Relaxed structures: C2/m SrBi2O4(100) on P42/nmc ZrO2(001)

3 cells of SrBi2O4(100) on 6 of ZrO2(001), with [011] along [100]; the film is strained by +2.2% and −3.3% in the plane and +0.6% along its normal. The learned potential PET-MAD placed the film on the substrate, for up to three pairs of terminations. DFT then relaxed up to 6 Å on each side of the interface, with the rest of the substrate held and the rest of the film rigid, and the same atoms of each slab alone.

The interface (24 Bi, 132 O, 12 Sr and 42 Zr atoms), relaxed in r2SCAN+rVV10:
210
Lattice="7.1917 0 0 0 10.7875 0 0 0 50.4" pbc="T T F"
O 1.779 0.008 7.064
O 5.375 0.008 7.064
O 1.779 3.604 7.064
O 5.375 3.604 7.064
O 1.779 7.199 7.064
O 5.375 7.199 7.064
Zr 1.781 1.804 8.011
Zr 5.377 1.804 8.011
Zr 1.781 5.4 8.011
Zr 5.377 5.4 8.011
Zr 1.781 8.995 8.011
Zr 5.377 8.995 8.011
O 3.58 1.808 8.949
O 7.176 1.808 8.949
O 3.58 5.404 8.949
O 7.176 5.404 8.949
O 3.58 9 8.949
O 7.176 9 8.949
O 1.781 0.009 9.681
O 5.377 0.009 9.681
O 1.781 3.605 9.681
O 5.377 3.605 9.681
O 1.781 7.201 9.681
O 5.377 7.201 9.681
Zr 3.577 0.001 10.651
Zr 7.173 0.001 10.651
Zr 3.577 3.597 10.651
Zr 7.173 3.597 10.651
Zr 3.577 7.193 10.651
Zr 7.173 7.193 10.651
O 3.589 1.799 11.656
O 7.185 1.799 11.656
O 3.589 5.395 11.656
O 7.185 5.395 11.656
O 3.589 8.991 11.656
O 7.185 8.991 11.656
O 1.796 0 12.261
O 5.392 0 12.261
O 1.796 3.596 12.261
O 5.392 3.596 12.261
O 1.796 7.192 12.261
O 5.392 7.192 12.261
Zr 1.798 1.798 13.271
Zr 5.394 1.798 13.271
Zr 1.798 5.394 13.271
Zr 5.394 5.394 13.271
Zr 1.798 8.99 13.271
Zr 5.394 8.99 13.271
O 0 1.798 14.312
O 3.596 1.798 14.312
O 0 5.394 14.312
O 3.596 5.394 14.312
O 0 8.99 14.312
O 3.596 8.99 14.312
O 1.798 0 14.83
O 5.394 0 14.83
O 1.798 3.596 14.83
O 5.394 3.596 14.83
O 1.798 7.192 14.83
O 5.394 7.192 14.83
Zr 0 0 15.871
Zr 3.596 0 15.871
Zr 0 3.596 15.871
Zr 3.596 3.596 15.871
Zr 0 7.192 15.871
Zr 3.596 7.192 15.871
O 0 1.798 16.912
O 3.596 1.798 16.912
O 0 5.394 16.912
O 3.596 5.394 16.912
O 0 8.99 16.912
O 3.596 8.99 16.912
O 1.798 0 17.431
O 5.394 0 17.431
O 1.798 3.596 17.431
O 5.394 3.596 17.431
O 1.798 7.192 17.431
O 5.394 7.192 17.431
Zr 1.798 1.798 18.472
Zr 5.394 1.798 18.472
Zr 1.798 5.394 18.472
Zr 5.394 5.394 18.472
Zr 1.798 8.99 18.472
Zr 5.394 8.99 18.472
O 7.19 1.757 19.473
O 3.591 1.86 19.515
O 3.591 5.362 19.521
O 7.188 5.461 19.456
O 3.604 8.996 19.494
O 7.191 9.011 19.483
O 5.419 3.609 20.012
O 1.814 0.01 20.068
O 5.344 0.051 20.103
O 1.743 3.607 20.127
O 1.802 7.216 20.062
O 5.345 7.175 20.085
Zr 0.009 -0.001 21.018
Zr 3.632 3.617 21.02
Zr 7.186 7.217 21.025
Zr 7.154 3.598 21.122
Zr 3.591 7.175 21.141
Zr 3.595 0.059 21.162
O 7.074 1.758 22.022
O 7.14 5.439 21.978
O 6.756 9.017 21.972
O 3.341 1.889 22.126
O 3.304 5.345 22.132
O 3.442 9.004 22.091
O 5.192 3.631 22.625
O 1.539 7.316 22.713
O 1.551 10.707 22.734
O 5.027 0.091 22.937
O 5.082 7.135 22.866
O 1.348 3.582 23.037
Zr 5.396 9 23.632
Zr 1.231 1.712 23.72
Zr 1.321 5.486 23.673
Zr 1.869 8.995 23.742
Zr 4.798 1.996 23.878
Zr 4.831 5.271 23.89
O 0.001 9.015 24.645
O 6.701 1.622 24.739
O 6.779 5.603 24.653
O 2.96 1.526 24.767
O 2.999 5.759 24.768
O 3.607 8.968 24.762
O 4.732 3.653 25.168
Bi 6.309 3.361 26.945
Bi 0.958 7.066 26.972
Bi 3.541 10.579 26.958
O 1.771 9.207 27.227
Bi 2.667 3.093 27.328
O 4.54 2.115 27.442
O 6.157 5.497 27.498
Bi 0.017 10.456 27.505
O 1.91 1.1 27.583
Bi 4.717 7.069 27.625
O 6.495 8.255 27.647
O 1.719 6.58 28.799
O 4.184 9.963 28.819
O 6.682 3.023 28.976
O 2.741 3.346 29.345
O 0.199 10.433 29.51
O 4.836 6.848 29.601
Sr 4.614 1.863 30.075
Sr 6.831 5.388 30.079
Sr 2.124 8.989 30.082
Sr 0.897 1.896 30.584
Sr 3.088 5.483 30.694
Sr 5.586 9.088 30.679
O 2.786 0.448 31.247
O 5.067 4.076 31.266
O 0.335 7.629 31.255
O 5.943 0.658 31.807
O 1.148 4.254 31.807
O 3.546 7.85 31.807
Bi 2.82 0.465 33.269
Bi 5.218 4.061 33.269
Bi 0.423 7.657 33.269
O 1.041 1.683 33.436
O 3.46 2.65 33.437
O 3.438 5.279 33.436
O 5.857 6.246 33.437
O 5.835 8.875 33.436
O 1.063 9.842 33.437
Bi 6.504 0.252 33.729
Bi 1.71 3.848 33.729
Bi 4.107 7.444 33.729
Bi 4.262 2.046 36.628
Bi 6.659 5.642 36.628
Bi 1.865 9.238 36.628
O 2.533 0.617 36.921
O 2.51 3.244 36.918
O 4.931 4.213 36.921
O 4.907 6.84 36.918
O 0.136 7.809 36.921
O 0.112 10.435 36.918
Bi 0.752 1.829 37.085
Bi 3.149 5.425 37.085
Bi 5.546 9.021 37.085
O 4.822 1.639 38.549
O 0.027 5.235 38.549
O 2.425 8.831 38.549
O 0.857 1.823 39.101
O 3.254 5.419 39.101
O 5.651 9.015 39.101
Sr 2.791 0.41 39.713
Sr 5.188 4.006 39.713
Sr 0.394 7.602 39.713
Sr 6.241 0.481 40.266
Sr 1.447 4.077 40.266
Sr 3.844 7.673 40.266
O 3.391 2.654 40.868
O 5.788 6.25 40.868
O 0.994 9.846 40.868
O 6.59 2.863 41.439
O 1.795 6.459 41.439
O 4.192 10.055 41.439
Bi 3.489 2.656 42.878
Bi 5.886 6.252 42.878
Bi 1.091 9.848 42.878
O 6.503 0.283 43.024
O 1.729 1.246 42.987
O 1.709 3.879 43.024
O 4.126 4.842 42.987
O 4.106 7.475 43.024
O 6.523 8.438 42.987
Bi 7.183 2.44 43.334
Bi 2.388 6.036 43.334
Bi 4.785 9.632 43.334

The strained slab of C2/m SrBi2O4(100) alone (24 Bi, 48 O and 12 Sr atoms), relaxed in r2SCAN+rVV10:
84
Lattice="7.1917 0 0 0 10.7875 0 0 0 30.24" pbc="T T F"
Bi 5.928 3.462 6.95
Bi 1.133 7.058 6.951
Bi 3.531 10.654 6.951
O 1.807 1.055 7.333
O 4.228 2.017 7.29
O 4.204 4.651 7.333
O 6.625 5.612 7.29
O 6.601 8.247 7.333
O 1.831 9.209 7.29
Bi 2.442 3.24 7.446
Bi 4.839 6.836 7.446
Bi 0.045 10.432 7.446
O 6.565 3.019 8.826
O 1.77 6.615 8.826
O 4.168 10.211 8.826
O 2.556 3.238 9.45
O 4.953 6.833 9.45
O 0.159 10.429 9.45
Sr 4.5 1.809 10.023
Sr 6.897 5.404 10.023
Sr 2.103 9 10.023
Sr 0.76 1.882 10.594
Sr 3.158 5.478 10.595
Sr 5.555 9.074 10.594
O 2.7 0.459 11.198
O 5.097 4.055 11.198
O 0.302 7.651 11.198
O 5.917 0.661 11.748
O 1.123 4.257 11.748
O 3.52 7.852 11.748
Bi 2.795 0.468 13.21
Bi 5.192 4.063 13.21
Bi 0.397 7.659 13.21
O 1.015 1.686 13.377
O 3.434 2.653 13.378
O 3.412 5.282 13.377
O 5.832 6.248 13.378
O 5.81 8.877 13.377
O 1.037 9.844 13.378
Bi 6.478 0.254 13.67
Bi 1.684 3.85 13.67
Bi 4.081 7.446 13.67
Bi 4.236 2.049 16.57
Bi 6.634 5.645 16.57
Bi 1.839 9.241 16.57
O 2.508 0.619 16.863
O 2.484 3.246 16.859
O 4.905 4.215 16.863
O 4.881 6.842 16.859
O 0.111 7.811 16.863
O 0.087 10.438 16.859
Bi 0.726 1.831 17.026
Bi 3.124 5.427 17.026
Bi 5.521 9.023 17.026
O 4.796 1.642 18.49
O 0.002 5.237 18.49
O 2.399 8.833 18.49
O 0.831 1.826 19.042
O 3.228 5.421 19.042
O 5.626 9.017 19.042
Sr 2.765 0.412 19.654
Sr 5.163 4.008 19.654
Sr 0.368 7.604 19.654
Sr 6.216 0.483 20.207
Sr 1.421 4.079 20.207
Sr 3.818 7.675 20.207
O 3.365 2.656 20.809
O 5.763 6.252 20.809
O 0.968 9.848 20.809
O 6.564 2.865 21.38
O 1.77 6.461 21.38
O 4.167 10.057 21.38
Bi 3.463 2.659 22.82
Bi 5.86 6.255 22.82
Bi 1.066 9.85 22.82
O 1.703 1.248 22.928
O 4.1 4.844 22.928
O 6.497 8.44 22.928
O 6.478 0.285 22.965
O 1.683 3.881 22.965
O 4.08 7.477 22.965
Bi 7.157 2.442 23.275
Bi 2.362 6.038 23.275
Bi 4.76 9.634 23.275
